Relaxed point defects in Sr2ZrTiN4 (P4mm)

Each is one defect in a periodic cell, named by the atoms that it adds and removes. Nearby atoms may have rearranged, and its site needn't be the most stable one. Unless it was free, the lattice is the bulk crystal's, which may come from another functional.

Sr in place of one Zr atom (N32Sr17Ti8Zr7, charge -1, atomic moments summing to 0.7 μB), relaxed in r2SCAN:
64
Lattice="-7.9152 -7.9152 0 7.9152 -7.9152 0 0 -7.9152 8.0288" pbc="T T T"
N 0.013 -15.82 0.725
Sr -2.03 -13.811 0.891
Sr 2.023 -13.814 0.893
Sr -5.905 -9.934 0.893
Sr 5.898 -9.937 0.89
Sr -1.981 -9.901 1.006
Sr 1.967 -9.895 1.002
Sr -1.995 -5.929 1.004
Sr 1.982 -5.936 1.004
N 0.013 -7.907 1.145
N 0.014 -11.962 1.198
N -3.951 -11.864 1.152
N 3.962 -11.867 1.153
N -4.024 -7.92 1.196
N 4.069 -7.92 1.203
N 0.014 -3.874 1.199
Sr -0.005 -15.83 3.04
Zr -3.955 -11.872 3.183
Zr 0.002 -11.898 3.233
Zr 3.96 -11.872 3.184
Zr -3.982 -7.915 3.231
Zr 0.002 -7.914 3.157
Zr 3.989 -7.914 3.237
Zr 0.002 -3.929 3.233
N -3.965 -13.836 4.039
N 3.966 -13.837 4.036
N -5.923 -11.878 4.032
N -1.993 -11.866 4.03
N 1.992 -11.866 4.032
N 5.922 -11.879 4.031
N -3.95 -9.907 4.038
N 0 -9.893 4.012
N 3.951 -9.908 4.041
N -1.978 -7.915 4.01
N 1.978 -7.915 4.005
N 0 -5.935 4.012
N -0.001 -17.901 4.302
N -2.071 -15.83 4.307
N 2.07 -15.83 4.289
N 0 -13.76 4.299
Ti -5.928 -13.838 4.623
Ti 5.921 -13.839 4.625
Ti -1.994 -9.905 4.624
Ti 1.987 -9.907 4.624
Ti -1.983 -17.811 4.735
Ti 1.975 -17.807 4.733
Ti 1.974 -13.854 4.733
Ti -1.982 -13.85 4.734
N -5.93 -13.843 6.447
N 5.931 -13.841 6.448
N -1.987 -9.903 6.447
N 1.988 -9.902 6.448
Sr -0.001 -7.918 6.389
Sr -0.009 -15.832 6.471
Sr -3.963 -11.875 6.541
Sr 3.953 -11.877 6.541
Sr -0.009 -19.775 6.559
N -2.034 -17.867 6.565
N 2.039 -17.861 6.563
Sr -3.955 -15.828 6.558
Sr 3.939 -15.828 6.558
N -2.029 -13.793 6.564
N 2.033 -13.799 6.563
Sr -0.01 -11.879 6.559

Sr in place of one Ti atom (N32Sr17Ti7Zr8, charge -2), loosely relaxed in r2SCAN:
64
Lattice="-7.9152 -7.9152 0 7.9152 -7.9152 0 0 -7.9152 8.0288" pbc="T T T"
Sr -1.938 -13.841 0.988
Sr -5.938 -9.854 0.99
Sr -1.987 -9.9 0.953
Sr 1.987 -9.922 0.993
Sr 5.934 -9.892 0.97
Sr -2.001 -5.938 0.993
N -0.075 -15.9 1.071
Sr 1.985 -13.853 1.058
N -0.064 -11.794 1.075
N 4.038 -11.801 1.071
N -3.877 -7.987 1.074
N 4.024 -7.964 1.248
Sr 1.976 -5.941 1.233
N -0.045 -3.9 1.248
N -3.905 -11.82 1.25
N -0.052 -7.979 1.252
Zr -0.06 -15.894 3.097
Zr -0.058 -11.811 3.101
Zr 4.027 -11.805 3.096
Zr -3.89 -7.98 3.099
Zr -3.932 -11.852 3.257
Zr -0.014 -7.936 3.257
Zr 3.983 -7.936 3.255
Zr -0.014 -3.936 3.253
N 1.979 -16.042 3.6
N -0.212 -13.852 3.608
N 4.171 -13.85 3.599
N 1.981 -11.659 3.6
N -0.02 -17.822 4.128
N -1.991 -15.852 4.126
N -3.956 -13.851 4.082
N -5.933 -11.87 4.079
N -1.991 -11.847 4.127
N 5.952 -11.85 4.115
N -3.932 -9.905 4.126
N -0.022 -9.881 4.129
N 3.982 -9.881 4.126
N -1.964 -7.938 4.119
N 1.983 -7.916 4.079
N 0.002 -5.935 4.085
Ti 1.977 -17.796 4.629
Ti -1.969 -13.85 4.63
Ti 5.92 -13.852 4.623
Ti 1.977 -9.906 4.628
Ti -1.98 -17.809 4.725
Ti -5.937 -13.851 4.702
Sr 1.981 -13.85 4.656
Ti -1.98 -9.894 4.734
Sr -0.032 -19.765 6.543
N -1.972 -17.809 6.545
N 1.977 -17.711 6.475
Sr -3.936 -15.858 6.542
N -5.936 -13.851 6.53
N 5.829 -13.853 6.468
N -1.886 -13.848 6.476
Sr -3.94 -11.844 6.539
N 1.98 -9.994 6.474
Sr -0.027 -7.939 6.541
N -1.972 -9.894 6.555
Sr 0.039 -15.784 6.712
Sr 3.909 -15.79 6.709
Sr 0.036 -11.913 6.707
Sr 3.923 -11.907 6.711
N 1.977 -13.854 6.976

Sr in place of one Ti atom (N32Sr17Ti7Zr8, charge -1, atomic moments summing to 0.7 μB), relaxed in r2SCAN:
64
Lattice="-7.9152 -7.9152 0 7.9152 -7.9152 0 0 -7.9152 8.0288" pbc="T T T"
Sr -1.954 -13.849 0.988
Sr -5.939 -9.872 0.99
Sr -1.981 -9.893 0.979
Sr 1.98 -9.915 0.99
Sr 5.935 -9.893 0.98
Sr -1.998 -5.938 0.989
N -0.063 -15.898 1.075
Sr 1.984 -13.85 1.053
N -0.063 -11.802 1.075
N 4.034 -11.804 1.078
N -3.883 -7.983 1.079
N -3.917 -11.838 1.234
N -0.022 -7.944 1.232
N 4 -7.949 1.234
Sr 1.973 -5.936 1.231
N -0.023 -3.929 1.231
Zr -0.054 -15.887 3.098
Zr -0.054 -11.815 3.098
Zr 4.017 -11.814 3.1
Zr -3.899 -7.972 3.101
Zr -3.935 -11.854 3.247
Zr -0.013 -7.933 3.245
Zr 3.981 -7.933 3.247
Zr -0.013 -3.938 3.244
N 1.977 -16.015 3.65
N -0.188 -13.851 3.649
N 1.978 -11.685 3.648
N 4.142 -13.85 3.655
N -0.02 -17.819 4.122
N -1.988 -15.853 4.12
N -3.956 -13.851 4.074
N -5.934 -11.872 4.069
N 5.949 -11.85 4.11
N -1.989 -11.848 4.12
N -3.934 -9.903 4.121
N -0.02 -9.882 4.122
N 3.982 -9.884 4.121
N -1.967 -7.936 4.111
N 1.982 -7.914 4.069
N 0.005 -5.935 4.075
Ti 1.977 -17.79 4.631
Ti -1.961 -13.851 4.633
Ti 5.917 -13.851 4.627
Ti 1.977 -9.912 4.631
Ti -1.98 -17.809 4.714
Ti -5.936 -13.851 4.698
Sr 1.977 -13.85 4.731
Ti -1.98 -9.892 4.714
Sr -0.018 -19.777 6.544
N -1.975 -17.811 6.546
N 1.979 -17.701 6.475
Sr -3.949 -15.844 6.544
N -5.937 -13.851 6.523
N 5.825 -13.851 6.471
N -1.868 -13.85 6.476
Sr -3.951 -11.857 6.543
N 1.981 -10.002 6.475
N -1.975 -9.89 6.547
Sr -0.017 -7.926 6.543
Sr -0.056 -15.885 6.683
Sr 4.004 -15.877 6.686
Sr -0.055 -11.816 6.682
Sr 4.007 -11.825 6.687
N 1.989 -13.853 6.984

Zr in place of one N atom (N31Sr16Ti8Zr9, charge +3), loosely relaxed in r2SCAN:
64
Lattice="-7.9152 -7.9152 0 7.9152 -7.9152 0 0 -7.9152 8.0288" pbc="T T T"
Sr 1.869 -13.86 0.942
Sr -1.841 -13.844 0.948
Sr -5.888 -9.878 0.942
Sr -2.019 -9.92 0.938
Sr 2.019 -9.883 0.933
Sr 5.895 -9.89 0.951
N 0.039 -7.621 1.013
N 0.049 -4.265 1.015
N 0.007 -15.959 1.14
N 0.02 -11.74 1.148
N -3.769 -11.896 1.233
N 3.791 -11.848 1.185
N -4.065 -7.937 1.186
N 4.179 -7.895 1.233
Sr -2.541 -5.906 1.228
Sr 2.542 -5.956 1.365
Zr -0.005 -15.93 3.147
Zr 0.019 -7.81 3.134
Zr 0.01 -4.07 3.128
Zr 3.82 -11.871 3.215
Zr 0.012 -11.777 3.156
Zr -4.058 -7.931 3.215
Zr -3.794 -11.861 3.256
Zr 4.126 -7.917 3.257
N -0.005 -13.856 3.775
N 5.893 -11.953 3.783
N 2.042 -7.83 3.803
N -5.868 -11.949 3.862
N -2.011 -7.845 3.876
N 0.012 -17.953 4.014
N 0.017 -9.755 4.023
N 1.901 -15.888 4.125
N 3.856 -13.863 4.08
N -3.936 -9.892 4.066
N 3.968 -9.898 4.053
N 0.014 -5.937 4.142
N -3.798 -13.847 4.167
N -1.864 -11.82 4.206
N -1.868 -15.891 4.285
N 1.887 -11.83 4.283
Ti 1.825 -13.852 4.456
Ti -2.001 -17.939 4.602
Ti 2 -17.921 4.6
Ti -5.845 -13.853 4.636
Ti 5.872 -13.845 4.621
Ti -1.972 -9.78 4.613
Ti 2.014 -9.773 4.613
Ti -1.817 -13.854 4.724
Sr -0.039 -16.36 6.334
Sr 0.007 -11.353 6.341
N -1.984 -18.019 6.437
N 2.001 -17.948 6.43
N 5.881 -13.833 6.445
N -1.973 -9.732 6.448
N 2.013 -9.707 6.444
Sr 0.016 -19.891 6.541
N -5.87 -13.862 6.455
Sr -3.944 -11.864 6.546
Sr 0.005 -7.815 6.541
Sr 3.996 -15.868 6.559
Sr -3.921 -15.832 6.562
Sr 3.958 -11.846 6.573
N -1.66 -13.832 6.652
Zr 0.032 -13.857 7.883

Zr in place of one N atom (N31Sr16Ti8Zr9, charge +5), loosely relaxed in r2SCAN:
64
Lattice="-7.9152 -7.9152 0 7.9152 -7.9152 0 0 -7.9152 8.0288" pbc="T T T"
Sr 2.085 -13.751 0.956
Sr -5.839 -9.996 0.957
Sr 1.927 -9.957 0.979
Sr -1.957 -9.764 0.982
N 4.341 -7.917 1.039
Sr -1.967 -6.065 0.983
Sr 1.938 -5.873 0.979
Sr -2.031 -13.277 1.245
N 3.983 -12.047 1.242
N -3.93 -11.691 1.243
N -0.005 -11.72 1.243
Sr 5.889 -10.47 1.244
N -4.091 -7.919 1.212
N 0.126 -7.91 1.184
N -0.004 -4.119 1.242
Zr 4.1 -7.915 3.15
Zr -0.1 -15.831 3.224
Zr -4.04 -7.915 3.215
Zr 0.099 -7.915 3.186
Zr 3.968 -12.014 3.271
Zr -3.947 -11.732 3.271
Zr 0.016 -11.748 3.26
Zr 0.016 -4.082 3.259
N -1.97 -7.915 3.834
N -0.068 -17.85 3.886
N -3.856 -13.8 3.862
N -0.068 -13.812 3.886
N 4.058 -9.946 3.861
N 2.139 -7.915 4.006
N 1.83 -15.83 4.077
N 5.95 -12.035 4.141
N -5.922 -11.87 4.064
N 1.994 -11.875 4.064
N -1.966 -11.711 4.141
N -1.948 -15.831 4.199
N 0.058 -9.803 4.24
N 0.058 -6.028 4.24
N 3.927 -13.947 4.278
N -3.988 -9.799 4.278
Ti -5.802 -13.832 4.623
Ti 2.113 -9.914 4.624
Ti -1.97 -17.89 4.671
Ti 1.869 -17.837 4.656
Ti 5.952 -13.999 4.735
Ti -1.97 -13.772 4.672
Ti 1.869 -13.824 4.657
Ti -1.963 -9.747 4.735
Sr 0.56 -7.916 6.318
Sr 3.407 -15.83 6.388
N -5.74 -13.843 6.445
N 2.177 -9.901 6.446
N -1.978 -17.884 6.481
N 1.817 -17.839 6.476
N -1.975 -13.776 6.482
N 1.815 -13.821 6.477
Sr 0.016 -19.816 6.601
Sr -3.837 -15.829 6.578
Sr -0.1 -15.832 6.592
Sr -3.967 -11.861 6.581
Sr 3.946 -11.887 6.581
Sr 0.016 -11.841 6.601
N 5.991 -14.139 6.674
N -1.924 -9.606 6.674
Zr 5.951 -15.831 7.837

Zr in place of one N atom (N31Sr16Ti8Zr9, charge +7), loosely relaxed in r2SCAN:
64
Lattice="-7.9152 -7.9152 0 7.9152 -7.9152 0 0 -7.9152 8.0288" pbc="T T T"
Sr -1.888 -13.854 0.901
Sr 1.863 -13.851 0.904
Sr -5.912 -9.913 0.871
Sr -2.027 -9.871 0.874
Sr 2.007 -9.882 0.87
Sr 5.889 -9.916 0.866
N -0.008 -7.63 0.967
N -0.011 -4.24 0.968
N -0.002 -15.911 1.067
N -0.005 -11.793 1.065
Sr 2.535 -5.936 1.137
N -3.81 -11.872 1.192
N 3.807 -11.87 1.194
N -4.113 -7.922 1.192
N 4.103 -7.917 1.194
Sr -2.551 -5.94 1.155
Zr -0.012 -16.026 3.036
Zr -0.013 -11.678 3.035
Zr -0.01 -7.779 3.052
Zr -0.009 -4.095 3.054
Zr -3.852 -11.876 3.188
Zr 3.835 -11.871 3.19
Zr -4.08 -7.921 3.188
Zr 4.064 -7.913 3.189
N -5.911 -11.93 3.845
N 2.004 -7.859 3.844
N -0.012 -17.918 3.854
N 5.887 -11.926 3.856
N -0.01 -9.786 3.853
N -2.029 -7.863 3.854
N -3.968 -9.898 3.987
N 3.948 -9.892 3.987
N -1.804 -15.664 4.076
N 1.784 -15.67 4.066
N -1.805 -12.041 4.075
N 1.782 -12.038 4.063
N -0.016 -5.938 4.075
N -3.911 -13.852 4.227
N 3.885 -13.854 4.212
Ti -2.002 -17.945 4.549
Ti 1.976 -17.946 4.543
Ti -2.002 -9.76 4.544
Ti 1.976 -9.757 4.542
Ti -5.929 -13.852 4.638
Ti 5.902 -13.853 4.642
Ti -2.107 -13.852 4.796
Ti 2.08 -13.853 4.783
N -1.991 -17.948 6.349
N 1.97 -17.946 6.342
Sr -0.013 -16.312 6.276
Sr -0.012 -11.392 6.273
N -1.99 -9.757 6.344
N 1.97 -9.757 6.342
N -5.935 -13.853 6.437
N 5.901 -13.852 6.44
Sr -0.016 -19.884 6.518
Sr -0.019 -7.821 6.519
Sr 4.012 -15.861 6.564
Sr -4.036 -15.849 6.565
Sr -4.037 -11.856 6.567
Sr 4.009 -11.845 6.563
N -1.78 -13.851 6.665
N 1.727 -13.85 6.655
Zr -0.019 -13.849 7.825

Zr in place of one N atom (N31Sr16Ti8Zr9, charge +4, atomic moments summing to 0.7 μB), loosely relaxed in r2SCAN:
64
Lattice="-7.9152 -7.9152 0 7.9152 -7.9152 0 0 -7.9152 8.0288" pbc="T T T"
Sr 1.875 -13.853 0.949
Sr -1.862 -13.848 0.947
Sr -5.892 -9.869 0.938
Sr -2.009 -9.93 0.947
Sr 2.021 -9.91 0.933
Sr 5.907 -9.867 0.943
N 0.038 -7.633 1.017
N 0.046 -4.249 1.016
N 0.017 -15.943 1.155
N -3.768 -11.885 1.227
N 0.02 -11.76 1.158
N 3.822 -11.843 1.19
N -4.074 -7.948 1.186
N 4.162 -7.902 1.23
Sr -2.543 -5.927 1.234
Sr 2.541 -5.942 1.342
Zr 0.015 -7.801 3.132
Zr 0.017 -4.073 3.13
Zr 0.004 -15.929 3.159
Zr -3.798 -11.866 3.249
Zr 3.844 -11.851 3.213
Zr 0.004 -11.777 3.162
Zr -4.064 -7.939 3.21
Zr 4.117 -7.924 3.251
N -0.016 -13.854 3.79
N -5.869 -11.954 3.848
N 5.901 -11.943 3.814
N 2.043 -7.835 3.824
N -2.012 -7.845 3.854
N 0.014 -17.951 4.015
N 3.857 -13.853 4.033
N 0.016 -9.754 4.015
N -3.795 -13.853 4.144
N -3.938 -9.898 4.067
N 3.974 -9.893 4.068
N -1.872 -15.885 4.244
N 1.906 -15.882 4.178
N -1.87 -11.823 4.229
N 1.904 -11.828 4.216
N 0.012 -5.935 4.152
Ti 1.852 -13.851 4.449
Ti -1.983 -17.932 4.615
Ti 2.002 -17.93 4.607
Ti -5.848 -13.852 4.638
Ti 5.874 -13.851 4.619
Ti -1.982 -9.774 4.616
Ti 2.002 -9.775 4.613
Ti -1.824 -13.855 4.721
Sr -0.018 -16.344 6.339
Sr -0.014 -11.361 6.345
N -1.974 -17.999 6.441
N 1.999 -17.971 6.43
N 5.875 -13.847 6.436
N -1.976 -9.716 6.443
N 1.999 -9.721 6.434
Sr 0.011 -19.888 6.55
N -5.864 -13.854 6.45
Sr 3.981 -15.868 6.567
Sr -3.937 -15.838 6.562
N -1.663 -13.85 6.638
Sr -3.942 -11.861 6.562
Sr 3.976 -11.839 6.568
Sr 0.007 -7.818 6.55
Zr 0.005 -13.856 7.905

Zr in place of one N atom (N31Sr16Ti8Zr9, charge +6, atomic moments summing to 0.5 μB), relaxed in r2SCAN:
64
Lattice="-7.9152 -7.9152 0 7.9152 -7.9152 0 0 -7.9152 8.0288" pbc="T T T"
Sr -1.885 -13.855 0.894
Sr 1.866 -13.85 0.899
Sr -5.915 -9.885 0.888
Sr -2.027 -9.901 0.891
Sr 2.002 -9.908 0.887
Sr 5.89 -9.886 0.885
N -0.006 -7.629 0.965
N -0.009 -4.243 0.965
N -0.002 -15.9 1.096
N -0.005 -11.804 1.096
Sr 2.535 -5.937 1.138
N -3.81 -11.876 1.187
N 3.808 -11.869 1.183
N -4.112 -7.921 1.182
N 4.103 -7.914 1.188
Sr -2.549 -5.94 1.15
Zr -0.011 -15.949 3.078
Zr -0.011 -11.755 3.077
Zr -0.01 -7.793 3.057
Zr -0.009 -4.081 3.058
Zr -3.857 -11.871 3.193
Zr 3.839 -11.866 3.191
Zr -4.076 -7.925 3.19
Zr 4.059 -7.919 3.194
N -5.914 -11.931 3.836
N 5.889 -11.928 3.842
N -2.027 -7.861 3.842
N 2.001 -7.859 3.835
N -0.012 -17.902 3.861
N -0.011 -9.803 3.861
N -3.968 -9.898 3.995
N 3.948 -9.892 3.995
N -1.852 -15.745 4.111
N 1.831 -15.75 4.102
N -1.852 -11.96 4.11
N 1.831 -11.955 4.101
N -0.016 -5.937 4.075
N -3.884 -13.852 4.196
N 3.856 -13.853 4.168
Ti -2 -17.923 4.549
Ti 1.973 -17.923 4.544
Ti -2 -9.782 4.546
Ti 1.974 -9.781 4.544
Ti -5.919 -13.852 4.621
Ti 5.891 -13.852 4.619
Ti 2.014 -13.852 4.742
Ti -2.04 -13.853 4.754
Sr -0.014 -16.322 6.287
Sr -0.014 -11.382 6.286
N -1.987 -17.956 6.359
N 1.965 -17.953 6.353
N -5.93 -13.853 6.424
N 5.886 -13.852 6.423
N -1.987 -9.749 6.355
N 1.965 -9.75 6.354
Sr -0.017 -19.889 6.513
Sr -4.015 -15.854 6.546
Sr 3.987 -15.862 6.544
Sr -4.017 -11.851 6.547
Sr 3.985 -11.844 6.543
Sr -0.019 -7.816 6.513
N -1.758 -13.851 6.635
N 1.719 -13.851 6.624
Zr -0.013 -13.851 7.819

Zr in place of one Sr atom (N32Sr15Ti8Zr9, charge +2), relaxed in r2SCAN:
64
Lattice="-7.9152 -7.9152 0 7.9152 -7.9152 0 0 -7.9152 8.0288" pbc="T T T"
Zr 1.804 -14.029 0.742
Sr -2.004 -13.867 0.963
Sr 5.845 -9.99 0.962
Sr -5.97 -9.905 0.959
Sr 2.017 -9.95 0.963
Sr -2.057 -9.806 0.989
Sr -2.049 -5.88 0.959
Sr 1.963 -5.943 0.984
N 0.35 -15.506 1.132
N 0.465 -12.307 1.162
N -3.919 -11.835 1.169
N 4 -11.847 1.186
N -0.03 -7.955 1.167
N 4.008 -7.921 1.188
N -4.303 -7.555 1.156
N 0.009 -3.925 1.199
Zr 0.065 -15.767 3.206
Zr 0.095 -11.961 3.178
Zr -3.968 -11.884 3.189
Zr 3.939 -11.892 3.213
Zr -0.002 -7.922 3.177
Zr 3.961 -7.908 3.205
Zr -4.043 -7.83 3.191
Zr 0.004 -3.957 3.215
N -1.958 -11.895 3.921
N -3.981 -9.878 3.939
N -2.008 -7.912 3.939
N 0.016 -17.782 3.987
N -1.95 -15.812 3.977
N 0.007 -9.922 3.957
N 3.962 -9.893 4.045
N -3.991 -13.858 4.143
N 0.014 -13.854 4.145
N 3.952 -13.848 4.149
N -5.945 -11.91 4.14
N 1.979 -11.874 4.149
N 5.932 -11.873 4.051
N 1.974 -7.893 4.104
N 0.021 -5.947 4.121
N 1.967 -15.817 4.155
Ti -1.992 -9.907 4.581
Ti -1.975 -17.798 4.652
Ti 1.976 -17.82 4.671
Ti -5.963 -13.87 4.731
Ti 5.934 -13.858 4.674
Ti -1.991 -13.846 4.665
Ti 1.986 -13.841 4.746
Ti 1.967 -9.89 4.67
N -1.991 -9.906 6.414
N -1.972 -17.787 6.491
N 1.989 -17.833 6.49
Sr -3.992 -15.814 6.538
N 5.951 -13.88 6.495
N -1.995 -13.835 6.484
N 1.953 -9.877 6.491
Sr -0.058 -7.969 6.509
Sr 0 -19.801 6.572
Sr 0.004 -15.826 6.587
Sr 3.941 -15.828 6.572
N 1.983 -13.845 6.559
Sr -3.978 -11.887 6.568
Sr -0.006 -11.88 6.565
Sr 3.951 -11.874 6.565
N -5.996 -13.917 6.687

Ti in place of one N atom (N31Sr16Ti9Zr8, charge +1), loosely relaxed in r2SCAN:
64
Lattice="-7.9152 -7.9152 0 7.9152 -7.9152 0 0 -7.9152 8.0288" pbc="T T T"
Sr 1.982 -9.788 0.917
Sr 1.995 -6.042 0.915
Sr 1.966 -13.824 0.992
Sr -5.965 -9.922 0.993
Sr -2.006 -9.902 0.959
Sr -2.02 -5.931 0.955
N -0.014 -15.825 1.15
Sr -1.877 -13.673 1.1
N -0.002 -11.773 1.14
Sr 6.05 -10.07 1.099
N -3.901 -7.922 1.137
N -0.004 -4.068 1.139
N -3.985 -11.889 1.172
N 3.932 -11.845 1.173
N -0.053 -7.909 1.22
N 3.89 -7.919 1.273
Zr -3.962 -7.916 3.142
Zr 0.005 -15.831 3.186
Zr -3.994 -11.883 3.191
Zr 3.921 -11.864 3.192
Zr -0.028 -11.742 3.161
Zr -0.03 -7.916 3.242
Zr -0.028 -4.088 3.161
Zr 3.974 -7.916 3.257
N -0.006 -17.881 3.796
N -0.005 -13.78 3.796
N 5.905 -11.935 3.926
N -2.011 -11.811 3.926
N 3.797 -13.905 4.046
N -4.119 -9.842 4.046
N -1.932 -15.831 4.114
N -3.941 -13.84 4.074
N -5.977 -11.954 4.105
N 1.938 -11.793 4.106
N 3.973 -9.906 4.074
N -2.036 -7.915 4.056
N 1.983 -7.915 4.055
N -0.028 -9.845 4.173
N -0.027 -5.986 4.173
Ti 1.853 -18.009 4.527
Ti 1.854 -13.653 4.528
Ti -1.98 -17.847 4.599
Ti -1.979 -13.815 4.598
Ti -5.94 -13.895 4.686
Ti 5.89 -13.852 4.664
Ti -2.025 -9.893 4.664
Ti 1.975 -9.851 4.687
Ti 2.421 -15.832 5.631
N -1.965 -17.892 6.435
N 1.918 -17.546 6.411
N 1.917 -14.117 6.411
N -1.96 -13.77 6.434
N -5.904 -13.882 6.521
N 5.965 -13.72 6.504
N -1.953 -10.025 6.504
N 2.016 -9.863 6.522
Sr -0.042 -19.835 6.558
Sr -3.982 -15.828 6.552
Sr -0.34 -15.833 6.643
Sr -3.95 -11.899 6.57
Sr 3.965 -11.852 6.569
Sr -0.041 -11.821 6.559
Sr 0.147 -7.918 6.567
Sr 4.797 -15.829 7.062

Ti in place of one N atom (N31Sr16Ti9Zr8, charge +3), relaxed in r2SCAN:
64
Lattice="-7.9152 -7.9152 0 7.9152 -7.9152 0 0 -7.9152 8.0288" pbc="T T T"
Sr 1.993 -6.141 0.797
Sr 1.948 -9.856 0.905
Sr -1.921 -9.789 0.949
N -0.502 -15.663 1.031
Sr 2.007 -13.771 1.004
Sr 5.794 -10.093 1.044
Sr -5.918 -10.028 0.991
N -3.933 -7.967 1.046
Sr -1.988 -5.986 0.972
N -0.09 -4.008 1.028
Sr -1.731 -13.313 1.153
N -3.921 -11.886 1.168
N 3.827 -11.837 1.176
N -0.013 -7.926 1.188
N 0.117 -11.731 1.357
N 3.67 -8.017 1.354
Zr -0.169 -15.797 3.012
Zr -3.992 -7.933 3.022
Zr -0.089 -4.042 3.037
Zr -3.983 -11.859 3.184
Zr 3.839 -11.837 3.189
Zr -0.008 -7.937 3.213
Zr 3.905 -7.898 3.297
Zr 0.072 -11.791 3.369
N 3.757 -13.898 3.714
N -0.082 -17.81 3.757
N -6.018 -11.923 3.843
N 5.841 -11.9 3.848
N -2.058 -7.909 3.871
N 0.117 -13.916 3.961
N -1.975 -11.822 4.027
N -0.074 -5.953 4.025
N -1.977 -15.811 4.117
N -3.953 -13.797 4.143
N -4.124 -9.811 4.104
N 3.925 -9.881 4.151
N 1.947 -7.875 4.17
N -0.037 -9.84 4.314
Ti 1.766 -17.978 4.384
N 1.981 -11.904 4.484
Ti -2.007 -17.806 4.598
Ti -5.968 -13.834 4.644
Ti 5.904 -13.816 4.563
Ti -2.137 -9.807 4.645
Ti 2.055 -13.906 4.676
Ti -1.981 -13.813 4.668
Ti 1.967 -9.856 4.817
Ti 3.221 -16.665 5.896
N 2.438 -14.807 6.297
N -1.899 -17.856 6.421
N 1.892 -17.883 6.361
N 6.001 -13.561 6.359
Sr 0.001 -19.78 6.521
Sr -0.108 -15.866 6.512
Sr -3.955 -15.804 6.538
N -5.989 -13.771 6.474
N -1.923 -13.781 6.479
N -2.536 -9.697 6.466
Sr -4.022 -11.987 6.576
Sr -0.17 -11.69 6.56
Sr 4.051 -11.741 6.562
N 1.984 -9.77 6.619
Sr 0.187 -7.816 6.551
Sr 5.071 -15.427 7.539

Ti in place of one N atom (N31Sr16Ti9Zr8, charge +5), loosely relaxed in r2SCAN:
64
Lattice="-7.9152 -7.9152 0 7.9152 -7.9152 0 0 -7.9152 8.0288" pbc="T T T"
Sr -1.888 -13.855 0.897
Sr 1.872 -13.849 0.906
Sr -5.911 -9.864 0.898
Sr -2.028 -9.922 0.897
Sr 2.003 -9.932 0.897
Sr 5.891 -9.862 0.898
N -0.008 -7.508 0.928
N -0.01 -4.365 0.928
N 0.002 -15.901 1.106
N -0.004 -11.802 1.106
Sr -2.504 -5.939 1.13
Sr 2.489 -5.935 1.11
N -3.808 -11.875 1.182
N 3.809 -11.865 1.175
N -4.111 -7.924 1.176
N 4.104 -7.915 1.183
Zr -0.008 -7.78 3.043
Zr -0.008 -4.095 3.042
Zr -0.008 -15.908 3.099
Zr -0.008 -11.796 3.099
Zr -3.853 -11.881 3.197
Zr 3.836 -11.875 3.192
Zr -4.079 -7.915 3.193
Zr 4.063 -7.909 3.198
N -0.011 -17.913 3.849
N -5.915 -11.944 3.81
N 5.89 -11.939 3.816
N -0.01 -9.791 3.85
N -2.026 -7.85 3.817
N 2 -7.846 3.809
N -3.967 -9.899 3.99
N 3.948 -9.891 3.99
N -1.863 -15.784 4.137
N 1.845 -15.791 4.136
N -1.863 -11.921 4.136
N 1.846 -11.914 4.135
N -0.017 -5.937 4.087
N -3.854 -13.853 4.211
N 3.828 -13.852 4.17
Ti -1.991 -17.909 4.546
Ti 1.966 -17.912 4.544
Ti -1.991 -9.796 4.546
Ti 1.967 -9.794 4.545
Ti -5.905 -13.853 4.612
Ti 5.878 -13.852 4.607
Ti -1.96 -13.853 4.76
Ti 1.939 -13.852 4.754
Sr -0.012 -16.271 6.322
Sr -0.01 -11.434 6.321
N -1.992 -17.957 6.362
N 1.97 -17.958 6.36
N -5.929 -13.853 6.422
N 5.875 -13.852 6.416
N -1.992 -9.749 6.362
N 1.969 -9.745 6.361
Sr -0.017 -19.878 6.502
Sr -4.001 -15.856 6.531
Sr 3.978 -15.866 6.528
Sr -4.003 -11.85 6.53
Sr 3.975 -11.838 6.528
Sr -0.02 -7.827 6.502
N 1.584 -13.852 6.65
N -1.626 -13.852 6.657
Ti -0.016 -13.852 7.824

Ti in place of one N atom (N31Sr16Ti9Zr8, charge +7), loosely relaxed in r2SCAN:
64
Lattice="-7.9152 -7.9152 0 7.9152 -7.9152 0 0 -7.9152 8.0288" pbc="T T T"
Sr -1.882 -13.857 0.899
Sr 1.863 -13.847 0.911
Sr -5.884 -9.903 0.875
Sr -2.048 -9.882 0.874
Sr 2.027 -9.895 0.871
Sr 5.869 -9.899 0.873
N -0.009 -7.516 0.926
N -0.011 -4.359 0.926
N 0.003 -15.923 1.062
N -0.005 -11.783 1.063
Sr -2.503 -5.939 1.12
Sr 2.481 -5.934 1.099
N -3.813 -11.883 1.199
N 3.814 -11.876 1.195
N -4.108 -7.913 1.194
N 4.095 -7.909 1.201
Zr -0.011 -16.026 3.034
Zr -0.012 -11.68 3.036
Zr -0.011 -7.755 3.028
Zr -0.009 -4.119 3.027
Zr -3.855 -11.886 3.195
Zr 3.838 -11.883 3.192
Zr -4.076 -7.907 3.191
Zr 4.061 -7.904 3.197
N -0.01 -17.929 3.812
N -5.917 -11.934 3.84
N 5.893 -11.93 3.848
N -0.011 -9.776 3.812
N -2.023 -7.859 3.849
N 1.997 -7.856 3.84
N -3.967 -9.896 3.977
N 3.947 -9.894 3.978
N -1.8 -15.657 4.081
N 1.781 -15.658 4.068
N -1.801 -12.049 4.081
N 1.78 -12.045 4.069
N -0.013 -5.937 4.079
N -3.901 -13.852 4.283
N 3.877 -13.853 4.265
Ti -1.995 -17.94 4.541
Ti 1.97 -17.944 4.535
Ti -1.995 -9.764 4.54
Ti 1.97 -9.762 4.538
Ti -5.926 -13.853 4.647
Ti 5.902 -13.852 4.646
Ti -2.083 -13.853 4.83
Ti 2.058 -13.852 4.813
N -1.99 -17.944 6.341
N 1.972 -17.941 6.335
Sr -0.014 -16.256 6.304
Sr -0.014 -11.448 6.305
N -1.992 -9.763 6.34
N 1.971 -9.761 6.338
N -5.941 -13.854 6.446
N 5.909 -13.85 6.443
Sr -0.013 -19.874 6.517
Sr -0.019 -7.831 6.516
Sr -4.042 -15.861 6.562
Sr 4.024 -15.871 6.564
Sr -4.047 -11.845 6.562
Sr 4.021 -11.83 6.562
N -1.649 -13.852 6.693
N 1.595 -13.853 6.678
Ti -0.02 -13.852 7.84
